Relaxed point defects in ZnGeN2 (Pna21)

Each is one defect in a periodic cell, named by the atoms that it adds and removes. Nearby atoms may have rearranged, and its site needn't be the most stable one. Unless it was free, the lattice is the bulk crystal's, which may come from another functional.

One interstitial O atom (Ge40N80OZn40, charge -1, atomic moments summing to 0.8 μB), relaxed in r2SCAN:
161
Lattice="0 12.8498 0 5.4466 6.4249 -10.3753 -10.8932 6.4249 -5.1876" pbc="T T T"
N -2.364 12.091 -13.688
N -5.066 16.775 -13.71
N -5.098 23.206 -13.699
N -2.399 18.67 -13.643
N -4.934 13.719 -13.53
N -4.95 20.186 -13.533
N -2.204 21.637 -13.534
N -2.239 15.045 -13.434
Zn -3.2 10.432 -12.965
Zn -5.921 12.044 -12.975
Zn -0.462 12.05 -12.965
Ge -5.855 15.254 -12.98
Ge -0.44 15.255 -12.969
Zn -3.125 16.86 -13.017
Zn -5.895 18.47 -12.986
Zn -0.476 18.469 -12.981
Ge -5.893 21.689 -12.975
Ge -0.428 21.69 -12.97
Ge -3.168 13.579 -12.914
Ge -3.174 20.148 -12.945
N -0.373 8.919 -11.097
N 2.341 13.566 -11.1
N -0.372 15.339 -11.09
N -5.814 15.35 -11.111
N -3.103 20.014 -11.077
N 2.349 19.988 -11.101
N -5.829 21.771 -11.11
N -5.98 11.955 -10.954
N -3.119 13.523 -11.049
N -3.246 16.957 -10.956
N -5.979 18.375 -10.958
N -3.254 10.517 -10.941
N 2.187 10.529 -10.946
N -0.538 11.95 -10.932
N 2.206 16.951 -10.924
N -0.527 18.384 -10.94
Zn -2.271 8.84 -10.36
Zn 3.165 8.835 -10.384
Ge -5.033 10.439 -10.387
Ge 0.413 10.439 -10.372
Ge -7.754 12.049 -10.386
Ge 3.129 12.045 -10.377
Zn 0.441 13.646 -10.378
Zn -5.013 13.65 -10.377
Zn -2.282 15.25 -10.394
Zn -7.71 15.261 -10.377
Zn 3.178 15.253 -10.38
Ge -5.019 16.87 -10.386
Ge 0.415 16.865 -10.384
Ge -7.751 18.462 -10.38
Ge -2.31 18.474 -10.387
Ge 3.142 18.471 -10.373
Zn -5.005 20.07 -10.396
Zn 0.447 20.072 -10.381
Zn -7.724 21.687 -10.39
Ge -2.313 12.019 -10.343
N 3.077 5.713 -8.507
N -5.079 10.348 -8.532
N 0.365 10.351 -8.501
N -7.796 12.135 -8.527
N -2.361 12.119 -8.481
N 3.084 12.134 -8.508
N -5.077 16.787 -8.515
N 0.36 16.778 -8.512
N -7.805 18.552 -8.51
N -2.35 18.557 -8.514
N -7.637 8.732 -8.371
N 3.252 8.749 -8.356
N -4.909 13.768 -8.371
N -7.64 15.163 -8.35
N -2.199 15.169 -8.358
N 3.224 15.172 -8.351
N -4.911 20.141 -8.387
N 0.521 7.324 -8.35
N -2.206 8.751 -8.337
N 0.515 13.733 -8.348
Ge -3.145 7.223 -7.788
Ge 2.299 7.241 -7.786
Ge -5.845 8.81 -7.816
Ge -0.43 8.832 -7.772
Zn -8.618 10.432 -7.835
Zn 2.269 10.436 -7.784
Zn -0.464 12.043 -7.774
Zn -5.884 12.064 -7.821
Ge -8.576 13.641 -7.756
Ge -3.144 13.658 -7.78
Ge 2.291 13.652 -7.782
Ge -5.861 15.264 -7.785
Ge -0.426 15.255 -7.79
Zn -8.623 16.853 -7.786
Zn -3.174 16.864 -7.793
Zn 2.251 16.867 -7.793
Zn -5.901 18.474 -7.784
Zn -0.457 18.476 -7.795
Ge -8.584 20.081 -7.788
Zn -3.203 10.435 -7.743
N -5.734 8.858 -5.99
N -8.538 7.14 -5.913
N -3.076 7.135 -5.919
N 2.354 7.147 -5.921
N -0.378 8.918 -5.904
N -8.783 10.579 -5.866
N -5.897 12.082 -5.851
N -8.524 13.543 -5.898
N -3.06 13.58 -5.916
N 2.35 13.56 -5.915
N -0.364 15.344 -5.922
N -5.814 15.371 -5.919
N 2.194 4.107 -5.764
N -0.519 5.534 -5.763
N 2.193 10.524 -5.755
N -8.698 16.952 -5.76
N -3.244 16.956 -5.76
N -5.976 18.386 -5.754
N -3.287 10.53 -5.729
N -0.532 11.951 -5.746
Ge 0.417 4.017 -5.2
Ge -2.296 5.619 -5.193
Zn -10.439 7.226 -5.186
Zn -4.976 7.22 -5.191
Zn 0.458 7.228 -5.189
Zn -7.71 8.809 -5.195
Zn -2.3 8.854 -5.189
Ge -10.499 10.444 -5.204
Ge 0.414 10.44 -5.184
Ge -5.137 10.462 -5.173
Ge -2.326 12.029 -5.19
Zn -10.412 13.634 -5.189
Zn 0.448 13.645 -5.196
Zn -4.967 13.69 -5.203
Zn -7.716 15.241 -5.192
Zn -2.262 15.266 -5.193
Ge -10.474 16.864 -5.192
Ge -5.024 16.879 -5.189
Ge -7.751 18.46 -5.179
Ge -7.672 11.991 -5.146
O -6.926 10.387 -4.417
N -5.076 3.934 -3.319
N 0.357 3.923 -3.335
N -2.352 5.71 -3.323
N 0.367 10.347 -3.315
N -2.343 12.148 -3.316
N -4.924 7.31 -3.16
N 0.54 7.308 -3.162
N -2.181 8.731 -3.159
N -4.962 10.342 -3.243
N 0.53 13.743 -3.164
N -4.926 13.752 -3.164
N -2.202 15.172 -3.164
Ge -0.425 2.402 -2.598
Zn -3.18 4.015 -2.603
Zn -0.45 5.623 -2.599
Ge -3.15 7.231 -2.596
Ge -0.407 8.815 -2.591
Zn -3.107 10.437 -2.574
Zn -0.448 12.052 -2.6
Ge -3.152 13.659 -2.596
N -0.389 2.485 -0.729
N -0.365 8.912 -0.722
N -0.55 5.539 -0.572
N -0.526 11.957 -0.57

One interstitial O atom (Ge40N80OZn40, charge +1, atomic moments summing to 0.8 μB), loosely relaxed in r2SCAN:
161
Lattice="0 12.8498 0 5.4466 6.4249 -10.3753 -10.8932 6.4249 -5.1876" pbc="T T T"
Zn -5.375 13.7 -15.422
N -2.359 12.138 -13.715
N -5.077 16.775 -13.695
N -2.352 18.579 -13.692
N -5.079 23.21 -13.693
N -4.98 13.74 -13.47
N -2.183 15.209 -13.479
N -4.918 20.177 -13.544
N -2.195 21.607 -13.533
Zn -3.186 10.438 -12.953
Zn -0.443 12.049 -12.97
Ge -3.163 13.676 -13.015
Zn -5.895 18.485 -12.994
Zn -0.452 18.476 -12.965
Ge -3.145 20.095 -12.961
Ge -5.867 21.682 -12.971
Ge -0.416 21.679 -12.966
Zn -5.926 12.027 -12.938
Ge -5.893 15.282 -12.937
Ge -0.399 15.26 -12.938
Zn -3.192 16.9 -12.946
N -0.371 8.92 -11.101
N -3.097 13.568 -11.14
N 2.348 13.571 -11.104
N -0.36 15.343 -11.08
N -5.819 15.36 -11.08
N -3.094 19.996 -11.096
N 2.354 19.988 -11.103
N -5.808 21.772 -11.102
N -0.537 11.963 -10.954
N 2.189 16.944 -10.95
N -5.95 18.378 -10.97
N -3.251 10.531 -10.939
N 2.175 10.549 -10.949
N -5.975 11.952 -10.926
N -3.239 16.959 -10.933
N -0.524 18.383 -10.94
Zn -2.271 8.839 -10.372
Zn 3.107 8.864 -10.374
Ge -5.025 10.442 -10.367
Ge 0.401 10.451 -10.381
Ge -7.752 12.045 -10.369
Ge -2.313 12.056 -10.392
Ge 3.135 12.053 -10.379
Zn 0.453 13.644 -10.373
Zn -4.99 13.651 -10.39
Zn -7.718 15.256 -10.38
Zn -2.273 15.254 -10.388
Zn 3.171 15.258 -10.38
Ge -5.012 16.873 -10.369
Ge 0.416 16.869 -10.366
Ge -7.731 18.434 -10.445
Ge -2.3 18.476 -10.37
Ge 3.115 18.451 -10.38
Zn -4.995 20.075 -10.379
Zn 0.449 20.075 -10.376
Zn -7.707 21.704 -10.415
N -7.774 18.515 -8.581
N 3.083 5.709 -8.513
N -5.08 10.351 -8.497
N 0.349 10.355 -8.516
N -7.805 12.139 -8.503
N -2.36 12.138 -8.523
N 3.089 12.135 -8.509
N -5.067 16.773 -8.504
N 0.368 16.784 -8.501
N -2.358 18.563 -8.504
N 0.52 7.319 -8.351
N 3.235 8.749 -8.351
N -7.643 8.769 -8.365
N -4.918 13.738 -8.36
N -7.634 15.167 -8.359
N -2.197 15.166 -8.358
N 3.248 15.175 -8.35
N -2.206 8.745 -8.347
N 0.524 13.743 -8.349
N -4.93 20.164 -8.343
Ge -8.574 20.064 -8.015
Ge -3.146 7.231 -7.779
Ge 2.294 7.231 -7.781
Ge -5.863 8.83 -7.78
Ge -0.428 8.831 -7.784
Zn -3.171 10.444 -7.793
Zn 2.244 10.439 -7.809
Zn -8.637 10.456 -7.785
Zn -5.902 12.053 -7.789
Zn -0.464 12.052 -7.799
Ge -8.591 13.665 -7.789
Ge -3.142 13.656 -7.788
Ge 2.301 13.66 -7.79
Ge -5.858 15.248 -7.788
Ge -0.421 15.258 -7.788
Zn -8.621 16.843 -7.816
Zn -3.162 16.859 -7.792
Zn 2.265 16.864 -7.783
Zn -5.883 18.461 -7.803
Zn -0.458 18.479 -7.786
N -8.349 6.843 -6.165
N -3.097 7.134 -5.911
N 2.359 7.139 -5.916
N -5.815 8.92 -5.905
N -0.369 8.919 -5.916
N -8.545 13.597 -5.921
N -3.083 13.559 -5.919
N 2.364 13.559 -5.916
N -5.798 15.328 -5.917
N -0.354 15.345 -5.92
N 2.198 4.109 -5.757
N -0.517 5.537 -5.757
N -3.238 10.527 -5.762
N 2.194 10.508 -5.787
N -8.716 10.615 -5.769
N -5.97 11.958 -5.757
N -0.522 11.952 -5.767
N -8.699 16.881 -5.776
N -3.204 16.936 -5.761
N -5.908 18.328 -5.765
O -8.895 7.754 -5.36
Ge 0.422 4.021 -5.193
Ge -2.291 5.618 -5.188
Zn -4.99 7.213 -5.18
Zn 0.459 7.228 -5.195
Zn -2.266 8.828 -5.195
Ge 0.422 10.439 -5.2
Ge -10.489 10.463 -5.186
Ge -5.002 10.455 -5.184
Ge -2.294 12.041 -5.192
Ge -7.748 12.104 -5.185
Zn -4.975 13.638 -5.189
Zn 0.444 13.642 -5.226
Zn -10.445 13.662 -5.196
Zn -7.687 15.227 -5.18
Zn -2.246 15.243 -5.198
Ge -4.963 16.819 -5.188
Ge -10.478 16.86 -5.182
Ge -7.642 18.257 -5.154
Zn -7.578 9.181 -5.045
N -5.074 3.924 -3.323
N 0.364 3.93 -3.32
N -2.355 5.709 -3.32
N -5.077 10.357 -3.316
N 0.372 10.356 -3.327
N -2.352 12.132 -3.322
N -4.924 7.319 -3.16
N 0.525 7.323 -3.165
N -2.199 8.746 -3.167
N -4.92 13.74 -3.162
N 0.511 13.743 -3.171
N -2.202 15.167 -3.171
Ge -0.434 2.42 -2.598
Zn -3.175 4.014 -2.598
Zn -0.455 5.632 -2.599
Ge -3.142 7.232 -2.596
Ge -0.423 8.835 -2.599
Zn -3.174 10.436 -2.603
Zn -0.456 12.041 -2.605
Ge -3.143 13.654 -2.598
N -0.445 2.549 -0.734
N -0.38 8.932 -0.73
N -0.534 5.549 -0.568
N -0.531 11.957 -0.571
